Relaxed structures from a DFT study of an N dangling bond (backed by two Si) near the interface of Si3N4 on Si(111)

They can include metastable forms and reference structures, such as a clean host or a free molecule. Learned potentials proposed many of the starting structures, and made any amorphous part.

A periodic cell (H50N166Si344), relaxed in HSE06:
560
Lattice="11.5491 13.3358 0 -11.5491 13.3358 0 -0.9832 0.6514 26.3475" pbc="T T T"
Si 1.614 3.388 0.494
Si -4.111 6.502 0.453
Si -0.401 6.683 0.464
Si 1.614 16.724 0.494
Si -4.111 19.838 0.453
Si -0.401 20.019 0.464
Si 3.614 6.922 0.565
Si 3.614 20.257 0.565
Si -5.859 10.203 0.713
Si 1.783 10.182 0.651
Si 5.69 10.203 0.713
Si -0.322 13.65 0.727
Si 11.227 13.65 0.727
Si -6.263 16.935 0.704
Si 5.286 16.935 0.704
Si 1.783 23.518 0.651
Si -8.055 13.524 0.771
Si 3.494 13.524 0.771
Si -2.226 10.234 0.926
Si -2.225 23.57 0.926
Si -2.199 3.385 0.994
Si -2.199 16.721 0.994
Si -4.058 13.52 1.147
Si 7.491 13.52 1.147
Si 1.647 5.686 1.185
Si 1.648 19.022 1.185
Si -0.229 8.998 1.256
Si -0.229 22.334 1.256
Si -4.069 8.849 1.39
Si 7.48 8.849 1.39
Si -7.862 9.1 1.45
Si 3.687 9.1 1.45
Si -9.97 12.397 1.491
Si -6.079 12.403 1.547
Si 1.579 12.397 1.491
Si 5.47 12.403 1.547
Si -6.099 19.098 1.524
Si 5.45 19.098 1.524
Si -2.215 5.664 1.591
Si -8.057 15.722 1.568
Si 3.493 15.722 1.568
Si -4.28 15.813 1.606
Si 7.269 15.813 1.606
Si -2.215 19 1.591
Si -0.219 2.412 1.716
Si -0.219 15.748 1.716
Si -2.112 12.422 1.797
Si 9.437 12.422 1.797
Si 1.673 5.692 3.667
Si -0.221 9.015 3.713
Si 1.673 19.028 3.667
Si -0.221 22.351 3.713
Si -4.097 8.981 3.791
Si 7.452 8.982 3.791
Si 3.639 9.055 3.812
Si 3.639 22.391 3.812
Si -2.193 5.715 3.929
Si -9.915 12.398 3.862
Si -6.061 12.411 3.887
Si 1.634 12.398 3.862
Si 5.488 12.411 3.887
Si -7.989 15.727 3.913
Si 3.56 15.727 3.913
Si -4.158 15.758 3.943
Si 7.391 15.758 3.943
Si -6.033 19.086 3.888
Si -2.193 19.051 3.929
Si 5.516 19.086 3.888
Si -0.241 2.384 4.025
Si -0.241 15.72 4.025
Si -2.119 12.392 4.078
Si 9.43 12.392 4.078
Si 1.697 7.907 4.534
Si 1.697 21.243 4.534
Si 3.572 4.623 4.633
Si -2.145 7.952 4.619
Si -4.122 11.249 4.598
Si 7.427 11.249 4.598
Si -7.973 11.273 4.611
Si 3.576 11.273 4.611
Si 3.572 17.959 4.633
Si -2.145 21.288 4.619
Si -0.227 4.632 4.653
Si -6.021 7.958 4.676
Si 5.528 7.958 4.676
Si -0.212 11.21 4.683
Si -9.874 14.595 4.744
Si -6.059 14.626 4.709
Si -2.213 14.642 4.748
Si 1.675 14.595 4.744
Si 5.49 14.626 4.709
Si 9.336 14.642 4.748
Si -4.126 17.964 4.713
Si -0.227 17.967 4.653
Si 7.423 17.964 4.713
Si -0.212 24.546 4.683
Si 1.694 7.911 6.929
Si 1.694 21.246 6.929
Si -0.255 4.61 7.019
Si -2.169 7.942 6.984
Si -6.033 7.957 7.029
Si 5.516 7.957 7.029
Si -7.958 11.276 6.955
Si -4.136 11.279 6.972
Si -0.233 11.271 7.023
Si 3.591 11.276 6.955
Si 7.413 11.279 6.972
Si -7.961 17.939 7.02
Si -0.255 17.946 7.019
Si 3.588 17.939 7.02
Si -2.169 21.278 6.984
Si -0.233 24.607 7.023
Si -4.106 4.618 7.056
Si -9.871 14.61 7.089
Si -6.037 14.625 7.058
Si -2.21 14.62 7.095
Si 1.678 14.61 7.089
Si 5.512 14.625 7.058
Si 9.339 14.62 7.095
Si -4.106 17.954 7.056
Si 1.691 10.144 7.718
Si -2.196 10.177 7.711
Si -2.196 23.512 7.711
Si 1.691 23.48 7.718
Si -4.11 6.844 7.791
Si -0.233 6.829 7.759
Si 3.605 6.812 7.801
Si -6.049 10.188 7.799
Si 5.5 10.188 7.799
Si -11.81 13.514 7.841
Si -7.938 13.472 7.799
Si -0.26 13.514 7.841
Si 3.611 13.472 7.799
Si 3.605 20.147 7.801
Si -4.11 20.179 7.791
Si -0.233 20.164 7.759
Si -2.188 3.5 7.865
Si 1.656 3.513 7.851
Si -4.141 13.49 7.865
Si 7.408 13.49 7.865
Si -6.017 16.85 7.861
Si -2.187 16.836 7.865
Si 1.657 16.849 7.851
Si 5.532 16.85 7.861
Si -2.2 10.179 10.034
Si 1.687 10.178 10.041
Si -2.2 23.515 10.034
Si 1.687 23.514 10.041
Si -4.134 6.829 10.14
Si -0.234 6.817 10.106
Si -7.921 13.464 10.132
Si 3.628 13.464 10.132
Si -4.134 20.165 10.14
Si -0.234 20.153 10.106
Si -2.203 3.476 10.243
Si 1.645 3.519 10.228
Si 3.624 6.785 10.171
Si -6.055 10.189 10.162
Si 5.494 10.188 10.162
Si -11.805 13.551 10.212
Si -0.256 13.551 10.212
Si -5.982 16.847 10.248
Si -2.203 16.812 10.243
Si 5.567 16.847 10.248
Si 1.645 16.855 10.228
Si 3.624 20.121 10.171
Si -4.15 13.483 10.259
Si 7.399 13.483 10.259
Si -0.254 9.077 10.714
Si -0.254 22.413 10.714
Si 3.558 9.025 10.837
Si -4.104 9.065 10.837
Si -7.938 15.696 10.835
Si 3.611 15.696 10.835
Si -4.104 22.401 10.837
Si 3.558 22.36 10.837
Si -2.193 5.738 10.87
Si -9.857 12.394 10.876
Si -2.176 12.367 10.882
Si 1.693 12.394 10.876
Si 9.373 12.367 10.882
Si -2.193 19.074 10.87
Si 1.682 5.755 11.012
Si 1.682 19.091 11.012
Si -0.278 2.441 11.122
Si -6.077 12.363 11.112
Si 5.473 12.363 11.112
Si -0.277 15.777 11.122
Si -6 19.061 11.108
Si 5.549 19.061 11.108
Si -4.103 15.684 11.163
Si 7.446 15.684 11.163
Si -0.287 9.082 13.002
Si -0.287 22.418 13.002
Si -7.945 15.693 13.132
Si 3.605 15.693 13.132
Si -2.198 5.803 13.19
Si 3.468 9.047 13.15
Si -4.158 9.082 13.155
Si -2.173 12.345 13.204
Si 9.376 12.345 13.204
Si -9.883 12.454 13.213
Si 1.666 12.454 13.213
Si -2.198 19.138 13.19
Si -4.158 22.418 13.155
Si 3.468 22.383 13.15
Si 1.77 5.807 13.401
Si 1.77 19.142 13.401
Si -6.154 12.323 13.549
Si 5.395 12.323 13.549
Si -0.299 2.57 13.56
Si -4.081 15.641 13.64
Si 7.468 15.641 13.64
Si -0.299 15.906 13.56
Si -5.955 19.074 13.554
Si 5.594 19.074 13.554
Si -2.19 8.045 13.874
Si -0.203 11.256 13.888
Si -2.19 21.38 13.874
Si -0.203 24.591 13.888
Si -6.12 8.095 13.999
Si 5.429 8.095 13.999
Si -4.104 11.25 14.012
Si 7.445 11.25 14.012
Si -9.88 14.705 14.031
Si 1.67 14.705 14.031
Si 1.521 8.066 14.073
Si -7.905 17.821 14.09
Si 3.644 17.821 14.09
Si 1.521 21.401 14.073
Si -0.257 5.035 14.206
Si -8.164 11.123 14.172
Si 3.385 11.123 14.172
Si -0.257 18.371 14.206
Si -3.915 4.653 14.338
Si -2.018 14.399 14.297
Si 9.531 14.399 14.297
Si -6.228 14.555 14.34
Si 5.321 14.555 14.34
Si -3.915 17.988 14.338
H -3.922 11.055 15.482
H 7.627 11.055 15.482
N -1.878 8.218 15.592
N -6.166 8.708 15.619
N 5.383 8.708 15.619
N 0.144 11.225 15.625
N -1.878 21.554 15.592
N 0.144 24.56 15.625
N -9.583 14.787 15.737
N 1.966 14.787 15.737
N -8.011 17.218 15.693
N 3.538 17.218 15.693
N -0.551 5.872 15.817
N 1.029 8.434 15.792
N -8.552 10.454 15.812
N 2.997 10.454 15.812
H -4.439 15.47 15.801
H 7.11 15.47 15.801
N -0.551 19.208 15.817
N 1.029 21.77 15.792
N -1.709 13.58 15.856
N 9.84 13.58 15.856
N -3.455 4.796 16.03
H -2.186 9.111 15.963
N -3.455 18.132 16.03
H -2.186 22.446 15.963
N -6.76 14.575 16.068
N 4.789 14.575 16.068
H -5.405 8.377 16.205
H 6.144 8.377 16.205
Si -0.43 7.616 16.309
Si 1.325 10.108 16.318
Si -8.198 15.581 16.309
Si 3.351 15.581 16.309
Si -0.43 20.952 16.309
Si 1.325 23.444 16.318
H -10.012 14.123 16.384
H 1.537 14.123 16.384
Si -1.835 5.009 16.64
Si -7.249 9.576 16.628
Si 4.3 9.576 16.628
Si -1.835 18.345 16.64
H -0.292 3.191 16.679
Si -0.588 12.396 16.662
H -0.292 16.526 16.679
Si -0.588 25.732 16.662
N -4.378 15.573 16.811
N 7.171 15.573 16.811
N -1.265 3.394 16.862
N -1.265 16.73 16.862
Si -2.787 13.365 17.2
Si 8.762 13.365 17.2
N -4.507 13.011 17.274
N 7.042 13.011 17.274
Si -4.435 17.268 17.261
Si 7.114 17.268 17.261
Si -7.513 17.727 17.282
Si 4.036 17.727 17.282
Si -5.6 14.487 17.379
Si 5.949 14.487 17.379
H 3.238 7.628 17.514
H -3.365 7.896 17.537
N -5.908 17.939 17.507
N 5.641 17.939 17.507
H 3.238 20.963 17.514
H -3.365 21.231 17.537
H -8.033 12.421 17.577
H 3.516 12.421 17.577
H 2.01 5.435 17.673
N -6.329 10.572 17.682
N 5.22 10.571 17.682
N -1.883 11.91 17.667
N -10.902 13.054 17.73
N 0.647 13.054 17.73
H 2.01 18.771 17.673
N -1.883 25.246 17.667
N 3.666 8.506 17.792
N 3.666 21.842 17.792
N -8.282 16.21 17.891
N 3.267 16.21 17.891
N 2.949 5.529 18.041
N -0.707 8.16 18.041
N 0.992 10.402 18.019
Si -4.936 11.505 18.043
Si 6.614 11.505 18.043
N 2.949 18.865 18.041
N -0.707 21.495 18.041
N 0.992 23.737 18.019
N -1.983 5.819 18.154
H -11.249 13.88 18.208
H 0.3 13.88 18.208
N -1.983 19.155 18.154
Si -1.9 2.715 18.29
Si -1.9 16.05 18.29
Si -2.274 7.445 18.393
N -2.159 14.376 18.436
N 9.39 14.376 18.436
Si -2.274 20.781 18.393
N -3.698 10.362 18.532
N 7.851 10.362 18.532
N -8.33 12.154 18.509
N 3.219 12.154 18.509
N -3.369 3.613 18.642
N -3.369 16.949 18.642
Si -9.995 11.934 18.708
Si 1.554 11.934 18.708
H -1.506 5.377 18.93
H -1.506 18.712 18.93
Si 0.088 9.34 19.037
N -6.413 14.768 19.016
N 5.136 14.768 19.016
Si 0.088 22.676 19.037
Si -2.306 11.216 19.14
Si -2.306 24.552 19.14
H 0.148 3.519 19.164
Si -7.097 11.155 19.179
Si 4.452 11.155 19.179
H 0.148 16.855 19.164
Si -7.108 8.383 19.301
Si 4.441 8.383 19.301
N -0.595 2.89 19.437
N -5.417 8.114 19.376
N -0.595 16.226 19.437
N -5.417 21.45 19.376
N -5.663 12.064 19.486
N 5.886 12.064 19.486
H -4.216 14.418 19.542
H 7.333 14.418 19.542
Si -7.778 15.894 19.453
Si 3.771 15.894 19.453
Si -4.201 9.254 19.678
Si -4.201 22.589 19.678
Si 3.086 5.578 19.75
Si 3.086 18.913 19.75
Si -2.858 14.004 19.944
Si 8.691 14.004 19.944
H -9.902 15.077 19.926
H 1.647 15.077 19.926
N -3.071 7.781 19.993
N -1.203 10.156 20.005
N -3.071 21.117 19.993
N -1.203 23.492 20.005
Si -3.753 4.175 20.176
N 3.711 7.128 20.15
Si -5.964 13.582 20.17
Si 5.585 13.582 20.17
Si -3.753 17.511 20.176
N 3.711 20.464 20.15
N -4.934 5.415 20.296
N -7.423 9.814 20.266
N 4.126 9.814 20.266
N -2.955 12.329 20.315
N 8.594 12.329 20.315
N -7.476 17.498 20.274
N 4.073 17.498 20.274
N -4.934 18.75 20.296
N 1.185 8.999 20.351
N -10.039 11.964 20.442
N 1.51 11.964 20.442
N 1.185 22.335 20.351
N 1.534 6.106 20.539
Si -4.714 7.015 20.474
N -9.098 15.32 20.498
N 2.451 15.32 20.498
N 1.534 19.442 20.539
Si -4.714 20.351 20.474
Si 2.205 7.689 20.831
H -2.465 7.886 20.812
Si 2.206 21.025 20.831
H -2.465 21.222 20.812
N -2.26 4.522 20.936
N -2.26 17.857 20.936
Si -1.172 3.156 21.009
Si -1.172 16.491 21.009
N -4.343 9.934 21.215
N 7.206 9.934 21.215
N -2.375 15.151 21.156
N 9.174 15.151 21.156
N -4.772 16.572 21.231
N 6.777 16.572 21.231
Si -6.035 17.749 21.225
Si 5.514 17.749 21.225
N -7.174 12.958 21.266
N 4.375 12.958 21.266
Si 1.363 10.484 21.369
Si 1.363 23.82 21.369
Si -8.778 12.511 21.617
Si 2.771 12.511 21.617
N -4.974 13.988 21.565
N 6.576 13.988 21.565
Si -3.807 11.546 21.71
Si 7.743 11.546 21.71
N 0.335 3.914 21.789
Si -1.335 10.1 21.782
N 0.335 17.25 21.789
Si -1.335 23.436 21.782
Si 0.668 5.574 21.905
Si 0.668 18.909 21.905
Si -7.781 9.649 22.032
Si 3.768 9.649 22.032
Si -3.934 15.296 21.971
Si 7.615 15.296 21.971
N -5.012 7.354 22.147
N -5.012 20.689 22.147
Si -9.464 15.299 22.21
Si 2.085 15.299 22.21
N -8.807 10.936 22.334
N 2.742 10.936 22.334
N 2.723 8.264 22.378
N 2.723 21.6 22.378
Si -2.112 5.037 22.525
N -0.835 6.207 22.525
Si -4.944 8.977 22.544
N 0.15 10.434 22.516
Si -2.112 18.372 22.525
N -0.835 19.542 22.525
Si -4.944 22.312 22.544
N 0.15 23.77 22.516
N -2.426 11.165 22.598
Si -6.055 13.139 22.57
Si 5.494 13.139 22.57
N -2.426 24.501 22.598
N -1.936 8.697 22.756
N -9.115 13.679 22.768
N 2.434 13.679 22.768
N -1.936 22.033 22.756
N -6.349 18.319 22.873
N 5.2 18.319 22.873
N -5.015 11.89 23.002
N 6.534 11.891 23.002
H 2.604 5.484 23.116
N -6.468 9.552 23.061
N 5.081 9.552 23.061
H 2.604 18.82 23.116
N -10.937 15.261 23.191
N 0.612 15.261 23.191
N -3.482 5.511 23.323
N 1.685 5.886 23.286
N -8.207 16.03 23.254
N 3.342 16.03 23.254
N -3.482 18.846 23.323
N 1.685 19.222 23.286
N -1.593 3.61 23.401
Si -5.08 6.111 23.39
N -1.593 16.945 23.401
Si -5.08 19.446 23.39
Si 0.104 3.526 23.49
Si 0.104 16.862 23.49
Si -1.065 7.476 23.653
N -3.732 15.24 23.669
N 7.817 15.24 23.669
Si -1.065 20.812 23.653
Si 1.971 7.545 23.775
Si -2.643 9.921 23.786
Si 1.971 20.88 23.775
Si -2.643 23.257 23.786
N -6.578 13.908 24.012
N 4.971 13.908 24.012
Si -8.243 14.415 24.029
Si 3.306 14.415 24.029
Si -7.144 17.188 24.006
Si 4.405 17.188 24.006
N 0.424 8.209 24.136
N -4.261 9.535 24.076
Si -5.601 10.655 24.066
Si 5.948 10.656 24.066
N 0.424 21.545 24.136
N -4.261 22.871 24.076
Si 0.187 9.944 24.174
Si 0.187 23.279 24.174
Si -2.418 2.669 24.587
Si -5.185 14.862 24.562
Si 6.364 14.862 24.562
Si -2.418 16.005 24.587
N -1.38 10.163 24.907
Si -10.952 15.052 24.899
Si 0.597 15.052 24.899
N -5.94 16.318 24.883
N 5.609 16.318 24.883
N -1.38 23.499 24.907
Si -3.186 5.701 25.005
H 3.896 7.988 24.964
H -9.531 11.196 24.96
H 2.019 11.196 24.96
Si -3.186 19.037 25.005
H 3.896 21.324 24.964
N -1.861 6.873 25.133
N -1.861 20.209 25.133
N 0.637 3.492 25.163
N -4.806 6.45 25.154
N 2.962 7.649 25.171
H -6.595 12.251 25.219
H 4.954 12.251 25.219
N 0.637 16.828 25.163
H -5.256 16.992 25.223
H 6.293 16.992 25.223
N -4.806 19.786 25.154
N 2.962 20.985 25.171
N 1.128 10.829 25.266
H -1.419 11.09 25.311
H -8.161 18.907 25.321
H 3.388 18.907 25.321
N 1.128 24.164 25.266
H -1.419 24.426 25.311
N -1.188 1.473 25.351
N -6.479 11.25 25.38
N 5.07 11.25 25.38
N -9.38 14.331 25.384
N 2.169 14.331 25.384
N -1.188 14.809 25.351
N -7.661 18.03 25.393
N 3.888 18.03 25.393
N -2.999 4.036 25.595
H -3.88 13.321 25.608
H 7.669 13.321 25.608
N -2.999 17.371 25.595
H -3.402 11.271 25.836
H 8.147 11.271 25.836
N -4.472 14.099 25.865
N 7.077 14.099 25.865
